Relaxed structures from a DFT study of CH3CCHC adsorbed on Ru(10-11)

They can include metastable forms and reference structures, such as a clean host or a free molecule. Learned potentials proposed many of the starting structures, and made any amorphous part.

A slab (C4H4Ru56), relaxed in rev-vdW-DF2 with the first 28 atoms held:
64
Lattice="9.7555 0 0 -4.8777 9.4871 0 0 0 22.5" pbc="T T F"
Ru 3.493 0 6
Ru 8.371 1.355 6
Ru 3.493 2.711 6
Ru -1.385 4.066 6
Ru 3.493 5.421 6
Ru -1.385 6.777 6
Ru 3.493 8.132 6
Ru 0.866 0 6.343
Ru 5.743 1.355 6.343
Ru 0.866 2.711 6.343
Ru 5.744 4.066 6.343
Ru 0.866 5.421 6.343
Ru 5.744 6.777 6.343
Ru 0.866 8.132 6.343
Ru 7.241 0 8.058
Ru 2.363 1.355 8.058
Ru 7.241 2.711 8.058
Ru 2.363 4.066 8.058
Ru -2.515 5.421 8.058
Ru 2.363 6.777 8.058
Ru -2.515 8.132 8.058
Ru 4.614 0 8.401
Ru -0.264 1.355 8.401
Ru 4.614 2.711 8.401
Ru -0.264 4.066 8.401
Ru 4.614 5.421 8.401
Ru -0.264 6.777 8.401
Ru 4.614 8.132 8.401
Ru 6.094 1.356 10.141
Ru 1.229 2.729 10.138
Ru 6.114 6.782 10.136
Ru 1.218 8.143 10.131
Ru 6.079 4.07 10.156
Ru 1.212 5.431 10.151
Ru -3.63 9.482 10.155
Ru 8.357 0.015 10.454
Ru 3.468 1.357 10.493
Ru 8.345 2.719 10.48
Ru 3.47 4.074 10.506
Ru -1.412 5.422 10.498
Ru 3.471 6.79 10.482
Ru -1.395 8.114 10.453
Ru 0.163 1.389 12.146
Ru 0.117 4.095 12.145
Ru 5.014 5.424 12.149
Ru 0.117 6.797 12.147
Ru 0.107 9.48 12.137
Ru 5.012 2.694 12.152
Ru 5.01 8.14 12.181
Ru 2.356 2.782 12.439
Ru 7.211 4.055 12.422
Ru 2.333 5.449 12.422
Ru -2.523 6.758 12.44
Ru 2.375 0.026 12.521
Ru 7.252 1.364 12.479
Ru 2.334 8.111 12.473
C 3.727 9.435 13.294
C 1.025 0.745 13.954
C 4.865 9.199 14.154
H 2.304 2.294 14.847
H 4.856 8.521 15.022
C 1.533 1.545 15.125
H 0.705 2.085 15.616
H 2 0.878 15.874

A slab (C4H4Ru56), relaxed in rev-vdW-DF2 with the first 28 atoms held:
64
Lattice="9.7555 0 0 -4.8777 9.4871 0 0 0 22.5" pbc="T T F"
Ru 3.493 0 6
Ru 8.371 1.355 6
Ru 3.493 2.711 6
Ru -1.385 4.066 6
Ru 3.493 5.421 6
Ru -1.385 6.777 6
Ru 3.493 8.132 6
Ru 0.866 0 6.343
Ru 5.743 1.355 6.343
Ru 0.866 2.711 6.343
Ru 5.744 4.066 6.343
Ru 0.866 5.421 6.343
Ru 5.744 6.777 6.343
Ru 0.866 8.132 6.343
Ru 7.241 0 8.058
Ru 2.363 1.355 8.058
Ru 7.241 2.711 8.058
Ru 2.363 4.066 8.058
Ru -2.515 5.421 8.058
Ru 2.363 6.777 8.058
Ru -2.515 8.132 8.058
Ru 4.614 0 8.401
Ru -0.264 1.355 8.401
Ru 4.614 2.711 8.401
Ru -0.264 4.066 8.401
Ru 4.614 5.421 8.401
Ru -0.264 6.777 8.401
Ru 4.614 8.132 8.401
Ru 1.224 2.72 10.136
Ru 1.221 8.137 10.135
Ru 1.213 0.007 10.153
Ru 6.093 1.361 10.155
Ru 6.112 4.056 10.16
Ru 1.237 5.427 10.159
Ru 6.111 6.796 10.164
Ru -1.402 5.423 10.448
Ru 8.345 0.017 10.484
Ru 3.465 1.35 10.484
Ru -1.39 2.708 10.487
Ru 3.497 4.075 10.481
Ru 3.497 6.78 10.48
Ru -1.393 8.14 10.487
Ru 5.004 0.006 12.143
Ru 0.127 1.366 12.148
Ru 4.962 2.678 12.143
Ru 4.959 8.172 12.148
Ru 0.154 4.095 12.192
Ru 5.063 5.43 12.168
Ru 0.157 6.758 12.194
Ru 2.329 0.025 12.421
Ru 7.211 1.339 12.428
Ru 2.331 2.722 12.423
Ru 2.398 5.43 12.425
Ru 2.325 8.136 12.422
Ru 7.24 3.979 12.495
Ru -2.509 6.869 12.484
C -1.17 5.433 13.207
C 6.194 5.406 13.963
C -2.145 5.403 14.275
H 4.322 4.889 14.955
C 5.269 5.403 15.165
H -1.851 5.364 15.337
H 5.026 6.442 15.441
H 5.751 4.914 16.029

A slab (C4H4Ru56), relaxed in rev-vdW-DF2 with the first 28 atoms held:
64
Lattice="9.7555 0 0 -4.8777 9.4871 0 0 0 22.5" pbc="T T F"
Ru 3.493 0 6
Ru 8.371 1.355 6
Ru 3.493 2.711 6
Ru -1.385 4.066 6
Ru 3.493 5.421 6
Ru -1.385 6.777 6
Ru 3.493 8.132 6
Ru 0.866 0 6.343
Ru 5.743 1.355 6.343
Ru 0.866 2.711 6.343
Ru 5.744 4.066 6.343
Ru 0.866 5.421 6.343
Ru 5.744 6.777 6.343
Ru 0.866 8.132 6.343
Ru 7.241 0 8.058
Ru 2.363 1.355 8.058
Ru 7.241 2.711 8.058
Ru 2.363 4.066 8.058
Ru -2.515 5.421 8.058
Ru 2.363 6.777 8.058
Ru -2.515 8.132 8.058
Ru 4.614 0 8.401
Ru -0.264 1.355 8.401
Ru 4.614 2.711 8.401
Ru -0.264 4.066 8.401
Ru 4.614 5.421 8.401
Ru -0.264 6.777 8.401
Ru 4.614 8.132 8.401
Ru 1.221 2.724 10.146
Ru 1.216 5.422 10.141
Ru 6.119 6.792 10.116
Ru 1.21 0.01 10.151
Ru 6.108 1.353 10.152
Ru 6.122 4.079 10.164
Ru 1.214 8.136 10.158
Ru 8.343 0.005 10.501
Ru 3.477 1.362 10.485
Ru 8.339 2.711 10.486
Ru 3.475 4.062 10.455
Ru -1.395 5.449 10.457
Ru 3.464 6.779 10.478
Ru -1.41 8.145 10.492
Ru 0.143 1.373 12.142
Ru 0.095 4.082 12.14
Ru 0.134 6.754 12.149
Ru 5.003 8.145 12.138
Ru 0.117 9.463 12.14
Ru 5.007 2.675 12.196
Ru 4.985 5.467 12.161
Ru 2.332 0 12.424
Ru -2.561 6.776 12.419
Ru 2.33 8.117 12.426
Ru 7.262 1.3 12.454
Ru 2.332 2.707 12.452
Ru 7.214 4.079 12.527
Ru 2.366 5.426 12.503
C 3.861 4.157 13.299
C 6.059 3.237 14.047
C 4.65 3.437 14.269
H 7.482 1.601 14.591
C 6.791 2.364 15.044
H 4.165 2.886 15.09
H 6.097 1.811 15.7
H 7.466 2.981 15.661

A slab (C4H4Ru56), relaxed in rev-vdW-DF2 with the first 28 atoms held:
64
Lattice="9.7555 0 0 -4.8777 9.4871 0 0 0 22.5" pbc="T T F"
Ru 3.493 0 6
Ru 8.371 1.355 6
Ru 3.493 2.711 6
Ru -1.385 4.066 6
Ru 3.493 5.421 6
Ru -1.385 6.777 6
Ru 3.493 8.132 6
Ru 0.866 0 6.343
Ru 5.743 1.355 6.343
Ru 0.866 2.711 6.343
Ru 5.744 4.066 6.343
Ru 0.866 5.421 6.343
Ru 5.744 6.777 6.343
Ru 0.866 8.132 6.343
Ru 7.241 0 8.058
Ru 2.363 1.355 8.058
Ru 7.241 2.711 8.058
Ru 2.363 4.066 8.058
Ru -2.515 5.421 8.058
Ru 2.363 6.777 8.058
Ru -2.515 8.132 8.058
Ru 4.614 0 8.401
Ru -0.264 1.355 8.401
Ru 4.614 2.711 8.401
Ru -0.264 4.066 8.401
Ru 4.614 5.421 8.401
Ru -0.264 6.777 8.401
Ru 4.614 8.132 8.401
Ru 1.215 0.012 10.14
Ru 1.219 2.707 10.144
Ru 1.244 8.129 10.115
Ru 6.121 1.353 10.161
Ru 6.106 4.083 10.157
Ru 1.208 5.425 10.151
Ru 6.095 6.787 10.156
Ru 3.474 1.369 10.456
Ru 8.337 2.717 10.488
Ru 3.475 4.067 10.486
Ru -1.414 5.423 10.501
Ru 3.472 6.773 10.492
Ru -1.412 8.139 10.479
Ru 3.485 9.468 10.456
Ru 0.095 1.346 12.14
Ru 0.143 4.061 12.143
Ru 4.991 5.46 12.143
Ru 0.126 6.776 12.134
Ru 5.016 8.166 12.149
Ru 5.003 2.764 12.197
Ru 0.112 9.455 12.161
Ru 2.329 2.724 12.447
Ru 2.331 5.43 12.422
Ru -2.546 6.8 12.425
Ru 2.319 8.145 12.418
Ru 2.37 0.011 12.512
Ru 7.209 1.354 12.522
Ru 7.26 4.135 12.457
C 3.865 1.275 13.302
C 6.065 2.197 14.046
C 4.656 1.996 14.27
H 7.479 3.833 14.598
C 6.802 3.058 15.048
H 4.171 2.548 15.09
H 7.489 2.434 15.644
H 6.114 3.591 15.726

A slab (C4H4Ru56), relaxed in rev-vdW-DF2 with the first 28 atoms held:
64
Lattice="9.7555 0 0 -4.8777 9.4871 0 0 0 22.5" pbc="T T F"
Ru 3.493 0 6
Ru 8.371 1.355 6
Ru 3.493 2.711 6
Ru -1.385 4.066 6
Ru 3.493 5.421 6
Ru -1.385 6.777 6
Ru 3.493 8.132 6
Ru 0.866 0 6.343
Ru 5.743 1.355 6.343
Ru 0.866 2.711 6.343
Ru 5.744 4.066 6.343
Ru 0.866 5.421 6.343
Ru 5.744 6.777 6.343
Ru 0.866 8.132 6.343
Ru 7.241 0 8.058
Ru 2.363 1.355 8.058
Ru 7.241 2.711 8.058
Ru 2.363 4.066 8.058
Ru -2.515 5.421 8.058
Ru 2.363 6.777 8.058
Ru -2.515 8.132 8.058
Ru 4.614 0 8.401
Ru -0.264 1.355 8.401
Ru 4.614 2.711 8.401
Ru -0.264 4.066 8.401
Ru 4.614 5.421 8.401
Ru -0.264 6.777 8.401
Ru 4.614 8.132 8.401
Ru 6.098 1.371 10.149
Ru 1.231 5.434 10.147
Ru 6.096 6.775 10.147
Ru -3.627 9.483 10.115
Ru 1.236 2.716 10.157
Ru 6.106 4.06 10.159
Ru 1.216 8.142 10.154
Ru 8.344 0.011 10.484
Ru 3.469 1.357 10.475
Ru 8.341 2.712 10.497
Ru 3.464 4.066 10.491
Ru -1.414 5.432 10.464
Ru 3.475 6.783 10.492
Ru -1.395 8.13 10.492
Ru 5.038 0.029 12.137
Ru 0.152 1.278 12.146
Ru 4.974 2.709 12.125
Ru 5.029 5.407 12.149
Ru 0.137 6.796 12.139
Ru 5.017 8.132 12.127
Ru 0.122 4.138 12.155
Ru 2.376 5.485 12.432
Ru -2.537 6.777 12.424
Ru 2.348 8.147 12.432
Ru -2.504 9.432 12.422
Ru 7.273 1.343 12.545
Ru 2.351 2.719 12.527
Ru 7.233 4.103 12.528
C 0.532 2.67 13.515
C 7.83 2.71 14.025
C -0.568 3.237 14.219
H 5.925 2.407 15.06
H -0.401 3.912 15.072
C 6.973 2.654 15.277
H 6.995 3.624 15.808
H 7.373 1.892 15.968
